Relaxed surfaces of TiVC2 (P63/mmc)

Miller indices refer to the conventional cell with roughly a = 3.0 Å, c = 10.1 Å. A slab's termination, or an adsorbate's site, needn't be the most stable one. Unless it was free, the lattice is the bulk crystal's, which may come from another functional.

A (10-12) slab (20 C, 10 Ti and 10 V atoms, net moment 1.4 μB), relaxed in r2SCAN:
40
Lattice="2.9953 0 0 0 11.0724 0 0 0 25.7404" pbc="T T F"
C 1.498 1.147 7.708
C 1.498 5.685 7.966
C 1.498 2.558 8.08
V 0 7.079 8.095
Ti 0 4.248 8.271
Ti 1.498 10.118 8.389
V 0 1.383 8.861
C 1.498 8.025 9.116
C 0 10.556 9.642
V 1.498 6.055 10.143
C 0 4.587 10.333
Ti 0 8.634 10.57
Ti 1.498 3.132 10.665
C 0 1.614 10.824
V 1.498 0.151 11.016
C 0 6.72 11.498
C 1.498 9.339 11.945
V 0 4.901 12.458
C 1.498 3.417 12.688
Ti 0 1.89 12.87
Ti 1.498 7.426 12.87
C 1.498 0.363 13.052
V 0 9.952 13.283
C 1.498 5.514 13.795
C 0 8.132 14.243
V 1.498 3.628 14.725
C 0 2.165 14.917
Ti 1.498 0.647 15.076
Ti 0 6.218 15.171
C 0 10.265 15.408
V 1.498 8.798 15.598
C 0 4.296 16.098
C 1.498 6.827 16.624
V 0 2.397 16.88
Ti 1.498 4.734 17.352
Ti 0 10.604 17.469
V 0 7.773 17.646
C 1.498 1.222 17.661
C 1.498 9.167 17.774
C 1.498 2.633 18.033

A (10-14) slab (24 C, 12 Ti and 12 V atoms), relaxed in r2SCAN:
48
Lattice="2.9953 0 0 0 14.2599 0 0 0 24.7832" pbc="T T F"
V 0 0.446 7.643
C 1.498 1.724 7.6
C 0 12.58 7.693
Ti 0 3.432 8.021
C 1.498 4.888 8.109
Ti 0 10.493 8.057
C 0 8.25 8.192
V 0 6.368 8.6
V 1.498 12.751 9
C 1.498 10.694 9.368
C 0 0.052 9.459
Ti 1.498 8.574 9.706
Ti 1.498 1.541 9.831
C 0 3.021 10.042
C 1.498 6.469 9.983
V 1.498 4.462 10.323
V 0 10.903 10.901
C 0 8.831 11.228
C 1.498 12.326 11.16
Ti 0 6.723 11.527
Ti 0 13.825 11.509
C 0 4.595 11.762
C 1.498 1.077 11.857
V 0 2.54 12.126
V 1.498 8.992 12.657
C 0 10.455 12.926
C 1.498 6.937 13.022
Ti 1.498 4.809 13.256
Ti 1.498 11.968 13.274
C 1.498 2.701 13.556
C 0 13.467 13.623
V 1.498 0.629 13.882
V 0 7.07 14.46
C 1.498 8.511 14.741
C 0 5.064 14.8
Ti 0 9.992 14.952
Ti 0 2.958 15.077
C 1.498 11.48 15.324
C 0 0.838 15.415
V 0 13.041 15.783
V 1.498 5.165 16.183
C 1.498 3.282 16.592
Ti 1.498 1.04 16.727
C 0 6.644 16.674
Ti 1.498 8.1 16.762
V 1.498 11.087 17.14
C 1.498 13.213 17.09
C 0 9.809 17.184

A (10-13) slab (24 C, 12 Ti and 12 V atoms, net moment 4 μB), relaxed in r2SCAN with the first 19 atoms held:
48
Lattice="2.9953 0 0 1.4976 12.4997 0 0 0 26.6022" pbc="T T F"
C 2.995 5.591 11.132
V 1.498 10.107 11.41
C 2.995 11.572 11.471
Ti 2.995 0.597 11.579
C 1.498 2.123 11.687
V 2.995 3.588 11.748
C 1.498 8.103 12.026
Ti 1.498 6.04 12.594
C 1.498 3.976 13.162
V 2.995 8.492 13.44
C 1.498 9.957 13.501
Ti 2.995 11.482 13.609
C 2.995 0.508 13.717
V 1.498 1.973 13.778
C 2.995 6.488 14.056
Ti 2.995 4.425 14.624
C 2.995 2.361 15.192
V 1.498 6.877 15.47
C 2.995 8.342 15.531
C 1.498 2.065 7.377
C 1.498 5.185 7.466
V 2.995 0.791 7.588
Ti 2.995 3.724 7.572
V 2.995 6.535 7.837
C 1.498 11.351 7.937
Ti 1.498 9.401 8.589
C 1.498 7.238 9.027
V 2.995 11.717 9.387
C 2.995 0.718 9.5
Ti 1.498 2.23 9.627
C 2.995 3.716 9.633
V 1.498 5.195 9.693
C 2.995 9.712 9.928
Ti 2.995 7.65 10.545
Ti 1.498 9.857 15.569
C 2.995 11.378 15.677
V 2.995 0.373 15.778
C 1.498 4.889 16.1
Ti 1.498 2.838 16.651
C 1.498 0.797 17.257
V 2.995 5.175 17.461
Ti 2.995 8.183 17.642
C 1.498 6.707 17.717
V 2.995 11.266 17.665
C 2.995 3.309 18.112
C 1.498 9.908 18.132
Ti 2.995 1.11 18.509
C 1.498 11.201 18.816

A (10-15) slab (28 C, 14 Ti and 14 V atoms, net moment 0.5 μB), relaxed in r2SCAN with the first 22 atoms held:
56
Lattice="2.9953 0 0 1.4976 16.2451 0 0 0 25.1475" pbc="T T F"
V 1.498 8.053 10.639
C 1.498 5.959 10.734
C 1.498 1.679 10.803
Ti 1.498 3.819 10.769
V 2.995 15.83 10.899
C 2.995 9.456 11.064
Ti 1.498 10.906 11.55
C 2.995 12.356 12.036
V 2.995 5.982 12.201
Ti 2.995 1.748 12.331
C 2.995 3.888 12.296
C 1.498 15.853 12.365
V 1.498 13.759 12.461
C 1.498 7.385 12.626
Ti 2.995 8.835 13.112
C 1.498 10.284 13.598
V 1.498 3.911 13.762
C 1.498 1.817 13.858
C 2.995 13.782 13.927
Ti 2.995 15.922 13.893
V 2.995 11.688 14.023
C 2.995 5.314 14.188
C 1.498 5.941 7.618
C 1.498 10.168 7.572
V 1.498 12.15 7.745
V 1.498 4.089 7.754
Ti 1.498 8.09 7.798
C 2.995 2.87 7.851
C 2.995 13.432 7.863
Ti 1.498 15.009 8.491
C 1.498 0.203 8.777
V 2.995 10.144 9.047
C 2.995 3.718 9.105
C 2.995 8.067 9.128
Ti 2.995 5.978 9.25
V 2.995 1.525 9.307
C 1.498 11.567 9.564
Ti 2.995 12.992 10.071
C 1.498 14.434 10.465
Ti 1.498 6.75 14.573
C 2.995 8.175 15.105
V 2.995 1.844 15.307
Ti 1.498 13.842 15.438
C 1.498 15.985 15.419
C 1.498 11.721 15.56
V 1.498 9.656 15.7
C 1.498 3.274 15.859
Ti 2.995 4.741 16.174
C 1.498 6.317 16.782
V 2.995 15.866 16.776
V 2.995 7.6 16.876
Ti 2.995 11.774 16.893
C 2.995 13.985 16.994
C 2.995 9.681 17.051
C 2.995 1.017 17.462
Ti 1.498 2.326 17.674

A (20-23) slab (36 C, 18 Ti and 18 V atoms, net moment 0.3 μB), relaxed in r2SCAN with the first 27 atoms held:
72
Lattice="2.9953 0 0 1.4976 21.0544 0 0 0 26.9163" pbc="T T F"
C 2.995 3.159 11.295
Ti 1.498 1.668 11.632
C 2.995 0.177 11.97
V 2.995 14.627 12.135
C 2.995 5.361 12.171
Ti 1.498 17.219 12.235
C 1.498 8.024 12.299
V 2.995 19.811 12.335
C 1.498 13.207 12.5
Ti 2.995 11.716 12.838
C 1.498 10.225 13.175
V 2.995 3.621 13.34
Ti 1.498 6.213 13.44
C 1.498 15.408 13.376
V 2.995 8.805 13.541
C 2.995 18.071 13.504
C 1.498 2.201 13.705
Ti 2.995 0.709 14.043
C 2.995 20.273 14.38
V 1.498 13.669 14.545
C 1.498 4.402 14.581
Ti 2.995 16.261 14.645
C 2.995 7.065 14.71
V 1.498 18.852 14.746
C 2.995 12.248 14.91
Ti 1.498 10.757 15.248
C 2.995 9.266 15.585
C 2.995 7.176 7.674
Ti 1.498 8.076 8.643
V 2.995 5.62 8.663
C 1.498 16.929 8.737
C 1.498 4.083 8.803
Ti 2.995 2.716 9.265
C 1.498 0.978 9.532
Ti 2.995 17.937 9.728
C 1.498 6.372 9.826
V 1.498 15.49 9.821
C 2.995 9.434 9.892
C 2.995 13.993 9.953
V 1.498 20.888 10.072
Ti 1.498 12.665 10.446
C 2.995 10.898 10.481
C 1.498 19.013 10.913
V 1.498 4.566 10.954
C 2.995 16.31 10.991
Ti 2.995 7.169 11.124
V 1.498 9.751 11.19
V 1.498 2.704 15.792
Ti 2.995 5.241 15.828
V 1.498 7.847 15.932
C 2.995 14.466 15.863
C 1.498 17.107 15.919
C 2.995 1.242 16.08
Ti 2.995 20.795 16.374
V 2.995 12.593 16.795
C 1.498 19.374 16.796
Ti 1.498 15.389 17.042
C 1.498 6.173 17.086
C 2.995 3.483 17.163
V 2.995 17.962 17.157
C 1.498 11.471 17.343
Ti 2.995 9.783 17.609
V 2.995 1.624 17.962
C 1.498 8.472 18.121
V 2.995 6.976 18.252
Ti 1.498 4.548 18.354
C 2.995 16.152 18.379
C 1.498 0.499 18.525
Ti 1.498 19.922 18.786
C 2.995 5.543 19.343
V 1.498 17.154 19.271
C 2.995 18.554 19.281

A (10-16) slab (32 C, 16 Ti and 16 V atoms, net moment 0.9 μB), relaxed in r2SCAN with the first 24 atoms held:
64
Lattice="2.9953 0 0 0 18.3826 0 0 0 25.7425" pbc="T T F"
C 1.498 1.199 10.883
V 1.498 7.564 11.261
C 1.498 9.659 11.344
Ti 0 2.603 11.491
Ti 1.498 11.794 11.491
C 1.498 13.929 11.638
V 1.498 16.023 11.721
C 1.498 4.006 12.098
C 0 17.386 12.264
V 0 5.368 12.641
C 0 7.462 12.724
Ti 1.498 0.406 12.871
Ti 0 9.598 12.871
C 0 11.733 13.019
V 0 13.827 13.101
C 0 1.809 13.479
C 1.498 15.19 13.644
V 1.498 3.172 14.022
C 1.498 5.266 14.104
Ti 1.498 7.401 14.252
Ti 0 16.593 14.252
C 1.498 9.536 14.399
V 1.498 11.631 14.482
C 1.498 17.996 14.859
Ti 0 0.325 7.423
C 0 2.261 7.466
V 0 4.207 7.813
C 1.498 5.464 8.042
C 0 11.082 8.501
V 1.498 12.291 8.509
C 1.498 14.149 8.579
C 1.498 18.362 8.729
Ti 0 6.972 8.8
Ti 1.498 16.213 8.865
V 1.498 2.092 8.993
C 1.498 8.368 9.205
C 0 3.447 9.576
C 0 11.824 9.826
V 0 9.632 9.851
Ti 1.498 4.822 10.204
Ti 0 14.051 10.166
C 0 16.15 10.217
V 0 18.268 10.299
C 0 6.219 10.716
C 0 12.984 15.053
V 0 0.99 15.424
C 0 3.075 15.535
Ti 0 5.186 15.608
Ti 1.498 14.371 15.564
C 0 7.312 15.775
V 0 9.393 15.84
C 0 15.857 16.386
C 1.498 10.732 16.482
V 1.498 17.364 16.803
C 1.498 0.932 16.881
Ti 1.498 2.987 16.866
Ti 0 12.12 16.923
V 1.498 7.07 17.118
C 1.498 5.187 17.171
C 1.498 13.517 17.737
C 0 16.596 17.747
C 0 8.39 17.929
V 0 14.697 18.01
Ti 1.498 9.674 18.242

A (10-16) slab (32 C, 16 Ti and 16 V atoms, net moment 1 μB), relaxed in r2SCAN with the first 25 atoms held:
64
Lattice="2.9953 0 0 0 18.3826 0 0 0 25.5951" pbc="T T F"
C 1.498 17.996 10.718
C 0 12.993 10.883
V 0 0.975 11.261
C 0 3.07 11.344
Ti 0 5.205 11.491
Ti 1.498 14.396 11.491
C 0 7.34 11.638
V 0 9.435 11.721
C 0 15.799 12.098
C 1.498 10.797 12.264
V 1.498 17.162 12.641
C 1.498 0.874 12.724
Ti 1.498 3.009 12.871
Ti 0 12.2 12.871
C 1.498 5.144 13.019
V 1.498 7.238 13.101
C 1.498 13.603 13.479
C 0 8.601 13.644
V 0 14.966 14.022
C 0 17.06 14.104
Ti 0 0.813 14.252
Ti 1.498 10.004 14.252
C 0 2.948 14.399
V 0 5.042 14.482
C 0 11.407 14.859
Ti 1.498 12.089 7.423
Ti 0 2.897 7.502
C 1.498 14.026 7.466
C 1.498 4.184 7.819
V 1.498 15.978 7.825
C 0 17.251 8.052
V 0 5.5 8.63
C 0 7.406 8.591
C 0 11.716 8.721
Ti 1.498 0.365 8.795
Ti 0 9.542 8.84
V 0 13.852 8.992
C 0 1.796 9.232
C 1.498 15.223 9.576
V 1.498 3.171 9.894
C 1.498 5.275 9.97
Ti 1.498 7.402 10.141
C 1.498 9.528 10.193
Ti 0 16.602 10.212
V 1.498 11.656 10.289
C 1.498 6.411 15.033
V 1.498 12.752 15.405
C 1.498 14.836 15.509
Ti 0 7.775 15.563
Ti 1.498 16.923 15.576
C 1.498 0.763 15.919
V 1.498 2.925 15.875
C 1.498 9.249 16.403
C 0 4.157 16.508
V 0 10.746 16.81
Ti 0 14.712 16.838
Ti 1.498 5.528 16.905
C 0 12.668 16.893
V 0 0.287 17.237
C 0 16.817 17.202
C 1.498 1.495 17.252
C 0 6.929 17.722
C 1.498 9.992 17.766
V 1.498 8.104 18.014

A (10-17) slab (36 C, 18 Ti and 18 V atoms, net moment 2.7 μB), relaxed in r2SCAN with the first 27 atoms held:
72
Lattice="2.9953 0 0 1.4976 20.6251 0 0 0 25.6872" pbc="T T F"
C 1.498 0.96 10.956
Ti 2.995 13.774 11.041
C 2.995 5.963 11.126
C 2.995 15.894 11.331
V 2.995 17.979 11.553
Ti 2.995 2.32 11.656
V 1.498 7.286 11.758
C 1.498 9.37 11.981
C 1.498 19.302 12.186
Ti 1.498 11.49 12.271
C 1.498 3.679 12.356
C 1.498 13.611 12.561
V 1.498 15.695 12.784
Ti 1.498 0.036 12.886
V 2.995 5.002 12.989
C 2.995 7.086 13.211
C 2.995 17.018 13.416
Ti 2.995 9.207 13.501
C 2.995 1.395 13.586
C 2.995 11.327 13.791
V 2.995 13.411 14.014
Ti 1.498 18.377 14.116
V 1.498 2.718 14.219
C 1.498 4.802 14.441
C 1.498 14.734 14.647
Ti 1.498 6.923 14.731
C 2.995 19.737 14.816
Ti 2.995 0.303 7.44
C 2.995 2.229 7.61
C 1.498 13.275 8.007
V 2.995 4.14 8.099
Ti 1.498 9.276 8.126
V 2.995 14.473 8.101
C 2.995 16.322 8.294
C 1.498 5.392 8.412
C 2.995 10.536 8.526
Ti 2.995 18.358 8.717
C 2.995 20.505 8.724
V 1.498 1.962 9.124
Ti 2.995 6.81 9.259
V 1.498 11.762 9.299
C 1.498 13.923 9.386
C 2.995 3.278 9.801
C 1.498 8.19 9.834
Ti 1.498 16.117 9.871
C 1.498 18.206 10.062
V 1.498 20.311 10.283
Ti 1.498 4.602 10.531
V 2.995 9.546 10.53
C 2.995 11.644 10.726
C 1.498 9.038 15.047
V 1.498 11.116 15.233
Ti 2.995 16.08 15.272
V 2.995 0.422 15.45
C 2.995 2.492 15.694
Ti 2.995 4.568 15.9
C 2.995 12.439 15.902
C 1.498 17.493 16.204
C 2.995 6.758 16.392
V 2.995 8.906 16.478
Ti 1.498 13.78 16.464
V 2.995 18.956 16.714
C 1.498 0.241 16.926
Ti 1.498 2.28 17.012
C 1.498 10.126 17.25
C 2.995 15.089 17.38
C 1.498 4.352 17.519
Ti 2.995 11.387 17.637
C 1.498 18.144 17.615
V 1.498 6.198 17.675
V 1.498 16.244 17.745
C 2.995 7.401 17.773

A (11-25) slab (36 C, 18 Ti and 18 V atoms, net moment 2.5 μB), relaxed in r2SCAN with the first 27 atoms held:
72
Lattice="5.188 0 0 2.594 12.3189 0 0 0 25.6536" pbc="T T F"
C 6.917 10.589 10.918
V 1.729 5.825 11.043
C 1.729 1.062 11.168
Ti 2.594 8.677 11.34
C 0.865 3.974 11.512
V 3.459 11.53 11.638
C 3.459 6.766 11.763
Ti 5.188 2.063 11.935
C 4.323 9.679 12.107
V 4.323 4.915 12.232
C 4.323 0.151 12.358
Ti 5.188 7.767 12.529
C 3.459 3.064 12.701
V 6.053 10.619 12.827
C 6.053 5.855 12.952
Ti 2.594 1.152 13.124
C 6.917 8.768 13.296
V 1.729 4.005 13.421
C 4.323 11.56 13.547
Ti 2.594 6.857 13.719
C 0.865 2.154 13.891
V 3.459 9.709 14.016
C 3.459 4.945 14.141
Ti 5.188 0.242 14.313
C 4.323 7.858 14.485
V 4.323 3.094 14.611
C 6.917 10.649 14.736
C 1.909 1.457 7.808
Ti 5.279 11.598 7.927
V 3.686 1.932 8.204
C 6.036 9.593 8.201
C 4.405 0.065 8.421
C 3.273 7.147 8.429
C 1.771 2.751 8.474
Ti 2.561 5.109 8.463
V 6.658 7.824 8.755
C 5.996 5.8 8.993
Ti 2.51 10.508 9.041
C 3.38 8.38 9.154
V 0.818 0.967 9.357
Ti 5.268 3.934 9.62
C 4.3 11.472 9.678
C 4.341 2.018 10.014
V 4.392 6.652 9.955
Ti 5.146 9.64 10.161
C 3.474 4.857 10.268
V 3.467 0.149 10.466
C 6.046 7.719 10.591
Ti 2.631 2.996 10.773
Ti 5.222 5.927 14.863
C 3.465 1.249 15.06
V 6.048 8.778 15.185
C 0.881 4.051 15.402
Ti 5.159 11.621 15.452
C 1.738 6.911 15.639
V 1.777 2.203 15.856
Ti 2.645 4.987 16.031
C 4.3 9.771 15.955
C 0.821 0.294 16.244
V 3.387 7.974 16.293
C 3.432 3.143 16.633
Ti 2.504 10.719 16.624
V 4.304 1.236 16.884
Ti 5.106 3.997 17.23
C 4.311 6.229 17.26
C 6.962 8.88 17.254
V 6.257 7.022 17.441
C 5.995 11.85 17.555
Ti 5.198 9.628 17.744
C 0.718 2.222 17.818
V 1.699 0.577 17.897
C 4.484 7.54 17.867
